Relaxed crystal structures

MgZnTeSe (R3m), relaxed in HSEsol:
{"group": "R3m", "cell": {"a": 4.252, "c": 20.767}, "sites": [["Mg", "3a", 0, 0, 0], ["Zn", "3a", 0, 0, 0.4882], ["Te", "3a", 0, 0, 0.8655], ["Se", "3a", 0, 0, 0.3703]]}

Mg6Zn7SnTe7Se7 (R3), relaxed in HSEsol:
{"group": "R3", "cell": {"a": 11.407, "c": 20.531}, "sites": [["Sn", "3a", 0, 0, 0.018], ["Mg", "9b", 0.1404, 0.4385, -0.0018], ["Mg", "9b", 0.8564, 0.5609, 0.001], ["Zn", "3a", 0, 0, 0.4882], ["Zn", "9b", 0.1412, 0.4292, 0.4918], ["Zn", "9b", 0.8622, 0.5791, 0.4864], ["Te", "3a", 0, 0, 0.8716], ["Te", "9b", 0.1465, 0.433, 0.862], ["Te", "9b", 0.8537, 0.5704, 0.8661], ["Se", "3a", 0, 0, 0.3697], ["Se", "9b", 0.1389, 0.4329, 0.3722], ["Se", "9b", 0.2147, 0.2722, 0.0349]]}

Mg12Zn12In2Te13Se13 (R3), relaxed in HSEsol:
{"group": "R3", "cell": {"a": 15.495, "c": 20.696}, "sites": [["In", "3a", 0, 0, 0.0379], ["Mg", "9b", 0.0753, 0.3147, -0.0002], ["Mg", "9b", 0.1527, 0.6189, -0.005], ["Mg", "9b", 0.3193, 0.2412, 0.0008], ["Mg", "9b", 0.5327, 0.1551, 0.0051], ["In", "3a", 0, 0, 0.4911], ["Zn", "9b", 0.0831, 0.3128, 0.4883], ["Zn", "9b", 0.1619, 0.6187, 0.4935], ["Zn", "9b", 0.3124, 0.2352, 0.486], ["Zn", "9b", 0.5335, 0.1455, 0.4837], ["Te", "3a", 0, 0, 0.8789], ["Te", "9b", 0.0745, 0.304, 0.8661], ["Te", "9b", 0.1575, 0.6157, 0.86], ["Te", "9b", 0.3089, 0.2343, 0.8659], ["Te", "9b", 0.5311, 0.1443, 0.8677], ["Se", "3a", 0, 0, 0.3651], ["Se", "9b", 0.0827, 0.3048, 0.3702], ["Se", "9b", 0.1618, 0.6244, 0.374], ["Se", "9b", 0.3074, 0.2276, 0.3682], ["Se", "9b", 0.5175, 0.1204, 0.3685]]}

Tl2Mg12Zn12Te13Se13 (R3), relaxed in HSEsol:
{"group": "R3", "cell": {"a": 15.512, "c": 20.757}, "sites": [["Tl", "3a", 0, 0, 0.0317], ["Mg", "9b", 0.0752, 0.3144, 0.0006], ["Mg", "9b", 0.1534, 0.6192, -0.0049], ["Mg", "9b", 0.3184, 0.2409, 0.0002], ["Mg", "9b", 0.532, 0.1544, 0.0051], ["Tl", "3a", 0, 0, 0.4938], ["Zn", "9b", 0.0833, 0.3136, 0.4881], ["Zn", "9b", 0.1607, 0.6186, 0.4912], ["Zn", "9b", 0.3133, 0.2361, 0.4857], ["Zn", "9b", 0.5325, 0.1441, 0.4853], ["Te", "3a", 0, 0, 0.8736], ["Te", "9b", 0.0742, 0.3026, 0.8671], ["Te", "9b", 0.1578, 0.6159, 0.8602], ["Te", "9b", 0.3086, 0.2342, 0.8654], ["Te", "9b", 0.5283, 0.1402, 0.8682], ["Se", "3a", 0, 0, 0.364], ["Se", "9b", 0.0826, 0.3044, 0.3704], ["Se", "9b", 0.1613, 0.6244, 0.3722], ["Se", "9b", 0.3073, 0.2276, 0.3682], ["Se", "9b", 0.5149, 0.1165, 0.371]]}

TlMg7Zn6Te7Se7 (R3), relaxed in r2SCAN:
{"group": "R3", "cell": {"a": 11.425, "c": 21.186}, "sites": [["Tl", "3a", 0, 0, 0.18], ["Mg", "3a", 0, 0, 0.6667], ["Mg", "9b", 0.0483, 0.2421, 0.3367], ["Mg", "9b", 0.1406, 0.7154, 0.6634], ["Zn", "9b", 0.0435, 0.2335, 0.8467], ["Zn", "9b", 0.1434, 0.7091, 0.1783], ["Te", "3a", 0, 0, 0.8016], ["Te", "9b", 0.0428, 0.2384, 0.4698], ["Te", "9b", 0.1217, 0.7207, 0.7954], ["Se", "3a", 0, 0, 0.3159], ["Se", "9b", 0.0483, 0.2381, 0.9634], ["Se", "9b", 0.1455, 0.7166, 0.2949]]}

TlMg6Zn7Te7Se7 (R3), relaxed in r2SCAN:
{"group": "R3", "cell": {"a": 11.439, "c": 41.815}, "sites": [["Tl", "3a", 0, 0, 0.0138], ["Tl", "3a", 0, 0, 0.496], ["Mg", "9b", 0.858, 0.5615, 0.0003], ["Mg", "9b", 0.8582, 0.5678, 0.4987], ["Mg", "9b", 0.1387, 0.4384, -0.0004], ["Mg", "9b", 0.149, 0.4325, 0.5011], ["Zn", "3a", 0, 0, 0.2435], ["Zn", "3a", 0, 0, 0.7448], ["Zn", "9b", 0.8519, 0.5666, 0.2451], ["Zn", "9b", 0.8677, 0.5801, 0.7435], ["Zn", "9b", 0.1449, 0.4301, 0.2458], ["Zn", "9b", 0.1338, 0.4172, 0.7433], ["Te", "3a", 0, 0, 0.4281], ["Te", "3a", 0, 0, 0.9344], ["Te", "9b", 0.8526, 0.5662, 0.4314], ["Te", "9b", 0.8582, 0.5729, 0.9326], ["Te", "9b", 0.1487, 0.4281, 0.4345], ["Te", "9b", 0.1432, 0.4299, 0.932], ["Se", "3a", 0, 0, 0.1842], ["Se", "3a", 0, 0, 0.6862], ["Se", "9b", 0.8568, 0.5741, 0.1856], ["Se", "9b", 0.8641, 0.5649, 0.6849], ["Se", "9b", 0.7728, 0.7128, 0.0197], ["Se", "9b", 0.8058, 0.756, 0.5191]]}

Mg6Zn7InTe7Se7 (R3), relaxed in HSEsol:
{"group": "R3", "cell": {"a": 11.346, "c": 41.312}, "sites": [["In", "3a", 0, 0, 0.0218], ["In", "3a", 0, 0, 0.4975], ["Mg", "9b", 0.8592, 0.561, 0.0002], ["Mg", "9b", 0.8607, 0.5691, 0.4989], ["Mg", "9b", 0.1391, 0.4387, -0.0007], ["Mg", "9b", 0.1492, 0.4317, 0.5009], ["Zn", "3a", 0, 0, 0.243], ["Zn", "3a", 0, 0, 0.7451], ["Zn", "9b", 0.8484, 0.5626, 0.2465], ["Zn", "9b", 0.8652, 0.5776, 0.7441], ["Zn", "9b", 0.1454, 0.4307, 0.2455], ["Zn", "9b", 0.1357, 0.4195, 0.7426], ["Te", "3a", 0, 0, 0.4306], ["Te", "3a", 0, 0, 0.9391], ["Te", "9b", 0.853, 0.5665, 0.4315], ["Te", "9b", 0.8584, 0.573, 0.9325], ["Te", "9b", 0.1467, 0.4279, 0.4341], ["Te", "9b", 0.1428, 0.4303, 0.9316], ["Se", "3a", 0, 0, 0.1837], ["Se", "3a", 0, 0, 0.6864], ["Se", "9b", 0.8545, 0.5722, 0.1865], ["Se", "9b", 0.8628, 0.5642, 0.6852], ["Se", "9b", 0.7787, 0.7197, 0.0181], ["Se", "9b", 0.8111, 0.7625, 0.5183]]}

Mg6Zn7GaTe7Se7 (R3), relaxed in HSEsol:
{"group": "R3", "cell": {"a": 11.274, "c": 41.302}, "sites": [["Ga", "3a", 0, 0, 0.0351], ["Ga", "3a", 0, 0, 0.4981], ["Mg", "9b", 0.8599, 0.5676, 0.0006], ["Mg", "9b", 0.8603, 0.5727, 0.4996], ["Mg", "9b", 0.1389, 0.4319, -0.0007], ["Mg", "9b", 0.1494, 0.4283, 0.5007], ["Zn", "3a", 0, 0, 0.2434], ["Zn", "3a", 0, 0, 0.7444], ["Zn", "9b", 0.8452, 0.5601, 0.2459], ["Zn", "9b", 0.8625, 0.5747, 0.7448], ["Zn", "9b", 0.1473, 0.4341, 0.2454], ["Zn", "9b", 0.1365, 0.4202, 0.7431], ["Te", "3a", 0, 0, 0.4345], ["Te", "3a", 0, 0, 0.9392], ["Te", "9b", 0.8539, 0.5682, 0.4325], ["Te", "9b", 0.8604, 0.5749, 0.9328], ["Te", "9b", 0.1465, 0.4285, 0.4338], ["Te", "9b", 0.1408, 0.4293, 0.9314], ["Se", "3a", 0, 0, 0.184], ["Se", "3a", 0, 0, 0.6857], ["Se", "9b", 0.8527, 0.5733, 0.1861], ["Se", "9b", 0.858, 0.565, 0.6859], ["Se", "9b", 0.7967, 0.7434, 0.0177], ["Se", "9b", 0.821, 0.7766, 0.5177]]}

Mg6Zn7InTe7Se7 (P1), relaxed in HSEsol:
{"group": "P1", "cell": {"a": 11.266, "b": 11.286, "c": 15.33, "alpha": 89.78, "beta": 68.79, "gamma": 119.91}, "sites": [["In", "1a", 0.8785, 0.9841, 0.9593], ["In", "1a", 0.4207, 0.2785, -0.0024], ["Mg", "1a", 0.1443, 0.4377, -0.0001], ["Mg", "1a", 0.2789, 0.8652, 0.0018], ["Mg", "1a", 0.573, 0.7153, 0.0014], ["Mg", "1a", 0.707, 0.1329, 0.0011], ["Mg", "1a", 0.8557, 0.5618, 0], ["Mg", "1a", -0.0001, 0.499, 0.4999], ["Mg", "1a", 0.1425, 0.9273, 0.4988], ["Mg", "1a", 0.284, 0.3555, 0.5019], ["Mg", "1a", 0.4307, 0.7846, 0.496], ["Mg", "1a", 0.5677, 0.2147, 0.5017], ["Mg", "1a", 0.7194, 0.6484, 0.4979], ["Mg", "1a", 0.855, 0.0722, 0.4989], ["Zn", "1a", 0.5149, 0.7572, 0.7313], ["Zn", "1a", 0.6572, 0.1805, 0.7322], ["Zn", "1a", 0.8038, 0.6192, 0.7328], ["Zn", "1a", 0.9495, 0.0443, 0.7259], ["Zn", "1a", 0.0846, 0.4704, 0.7313], ["Zn", "1a", 0.2336, 0.8967, 0.7274], ["Zn", "1a", 0.3725, 0.334, 0.7295], ["Zn", "1a", 0.5039, 0.2522, 0.2369], ["Zn", "1a", 0.6507, 0.6793, 0.2362], ["Zn", "1a", 0.7931, 0.1163, 0.2361], ["Zn", "1a", 0.9374, 0.5423, 0.2329], ["Zn", "1a", 0.086, 0.975, 0.2265], ["Zn", "1a", 0.2207, 0.3948, 0.2366], ["Zn", "1a", 0.3647, 0.8252, 0.2332], ["Te", "1a", 0.1317, 0.5652, 0.2988], ["Te", "1a", 0.2731, 0.9932, 0.298], ["Te", "1a", 0.4146, 0.4208, 0.3021], ["Te", "1a", 0.5639, 0.8533, 0.2956], ["Te", "1a", 0.7011, 0.2841, 0.3015], ["Te", "1a", 0.8521, 0.7144, 0.2976], ["Te", "1a", 0.9886, 0.1371, 0.2988], ["Te", "1a", 0.1525, 0.0726, 0.7856], ["Te", "1a", 0.2796, 0.4983, 0.7985], ["Te", "1a", 0.4219, 0.9238, 0.7992], ["Te", "1a", 0.5682, 0.3554, 0.7961], ["Te", "1a", 0.7095, 0.7838, 0.7977], ["Te", "1a", 0.8528, 0.2099, 0.7973], ["Te", "1a", 0.9954, 0.639, 0.7985], ["Se", "1a", 0.6201, 0.3056, 0.0578], ["Se", "1a", 0.7558, 0.7134, 0.064], ["Se", "1a", 0.9103, 0.1962, 0.064], ["Se", "1a", 0.0593, 0.6068, 0.0568], ["Se", "1a", 0.1856, 0.0315, 0.0516], ["Se", "1a", 0.3418, 0.4563, 0.0576], ["Se", "1a", 0.4734, 0.8789, 0.0578], ["Se", "1a", 0.6296, 0.8159, 0.5553], ["Se", "1a", 0.7703, 0.2438, 0.5565], ["Se", "1a", 0.9154, 0.6705, 0.5569], ["Se", "1a", 0.0584, 0.1001, 0.5511], ["Se", "1a", 0.2016, 0.5288, 0.5554], ["Se", "1a", 0.3465, 0.956, 0.5517], ["Se", "1a", 0.4918, 0.3929, 0.5541]]}

Mg13Zn13In2Te14Se14 (R3), relaxed in HSEsol:
{"group": "R3", "cell": {"a": 11.362, "c": 41.426}, "sites": [["In", "3a", 0, 0, 0.0248], ["Mg", "3a", 0, 0, 0.4995], ["Mg", "9b", 0.8583, 0.5608, 0.0003], ["Mg", "9b", 0.8626, 0.5766, 0.4984], ["Mg", "9b", 0.1394, 0.4384, 0.0015], ["Mg", "9b", 0.1451, 0.4296, 0.5007], ["In", "3a", 0, 0, 0.2447], ["Zn", "3a", 0, 0, 0.7451], ["Zn", "9b", 0.8516, 0.5574, 0.2452], ["Zn", "9b", 0.8598, 0.5707, 0.7446], ["Zn", "9b", 0.148, 0.4344, 0.2433], ["Zn", "9b", 0.1352, 0.4176, 0.7432], ["Te", "3a", 0, 0, 0.4324], ["Te", "3a", 0, 0, 0.9387], ["Te", "9b", 0.8533, 0.5675, 0.4313], ["Te", "9b", 0.8576, 0.5711, 0.9325], ["Te", "9b", 0.148, 0.4277, 0.4339], ["Te", "9b", 0.7997, 0.75, 0.2666], ["Se", "3a", 0, 0, 0.182], ["Se", "3a", 0, 0, 0.6863], ["Se", "9b", 0.856, 0.5716, 0.186], ["Se", "9b", 0.8638, 0.5659, 0.6854], ["Se", "9b", 0.7807, 0.7213, 0.0184], ["Se", "9b", 0.8097, 0.7619, 0.5178]]}

Tl2Mg12Zn12Te13Se13 (P1), relaxed in HSEsol:
{"group": "P1", "cell": {"a": 15.503, "b": 15.502, "c": 11.311, "alpha": 89.93, "beta": 46.73, "gamma": 119.94}, "sites": [["Tl", "1a", 0.9116, 0.9549, 0.129], ["Tl", "1a", 0.459, 0.3395, 0.4964], ["Mg", "1a", 0.0643, 0.311, 0.0167], ["Mg", "1a", 0.1626, 0.6239, -0.0085], ["Mg", "1a", 0.2378, 0.9249, 0.0039], ["Mg", "1a", 0.3097, 0.2373, 0.0158], ["Mg", "1a", 0.3845, 0.5395, -0.0079], ["Mg", "1a", 0.4687, 0.8467, -0.0084], ["Mg", "1a", 0.5306, 0.153, 0.0043], ["Mg", "1a", 0.6193, 0.4662, 0.0001], ["Mg", "1a", 0.6808, 0.7583, 0.0037], ["Mg", "1a", 0.7559, 0.0753, 0.0038], ["Mg", "1a", 0.8451, 0.3754, 0.0004], ["Mg", "1a", 0.9254, 0.684, -0.0013], ["Zn", "1a", 0.0235, 0.512, 0.463], ["Zn", "1a", 0.1037, 0.8198, 0.4648], ["Zn", "1a", 0.1707, 0.1227, 0.4757], ["Zn", "1a", 0.2451, 0.4297, 0.463], ["Zn", "1a", 0.3344, 0.7415, 0.4606], ["Zn", "1a", 0.4007, 0.0465, 0.4725], ["Zn", "1a", 0.5636, 0.663, 0.4575], ["Zn", "1a", 0.6382, 0.9812, 0.4592], ["Zn", "1a", 0.7167, 0.2808, 0.4662], ["Zn", "1a", 0.8022, 0.5992, 0.4584], ["Zn", "1a", 0.8826, 0.9033, 0.4583], ["Zn", "1a", 0.944, 0.2024, 0.4646], ["Te", "1a", 0.2282, 0.104, 0.6415], ["Te", "1a", 0.3261, 0.4407, 0.6117], ["Te", "1a", 0.4328, 0.7547, 0.5843], ["Te", "1a", 0.4947, 0.0604, 0.6025], ["Te", "1a", 0.5846, 0.3708, 0.6066], ["Te", "1a", 0.6614, 0.6803, 0.5846], ["Te", "1a", 0.735, 0.9822, 0.5843], ["Te", "1a", 0.8075, 0.2885, 0.5972], ["Te", "1a", 0.8874, 0.5979, 0.5945], ["Te", "1a", 0.9603, 0.9002, 0.6024], ["Te", "1a", 0.032, 0.2069, 0.5986], ["Te", "1a", 0.1144, 0.5186, 0.5949], ["Te", "1a", 0.1943, 0.8237, 0.5953], ["Se", "1a", 0.2615, 0.6313, 0.1073], ["Se", "1a", 0.3434, 0.9359, 0.1104], ["Se", "1a", 0.4158, 0.2501, 0.1215], ["Se", "1a", 0.4806, 0.5453, 0.1099], ["Se", "1a", 0.5691, 0.8582, 0.1063], ["Se", "1a", 0.6306, 0.1647, 0.1185], ["Se", "1a", 0.7247, 0.469, 0.1059], ["Se", "1a", 0.7679, 0.7412, 0.1166], ["Se", "1a", 0.8599, 0.1131, 0.1135], ["Se", "1a", 0.952, 0.4089, 0.1131], ["Se", "1a", 0.036, 0.7125, 0.1056], ["Se", "1a", 0.1386, 0.0274, 0.1126], ["Se", "1a", 0.1813, 0.3239, 0.1086]]}
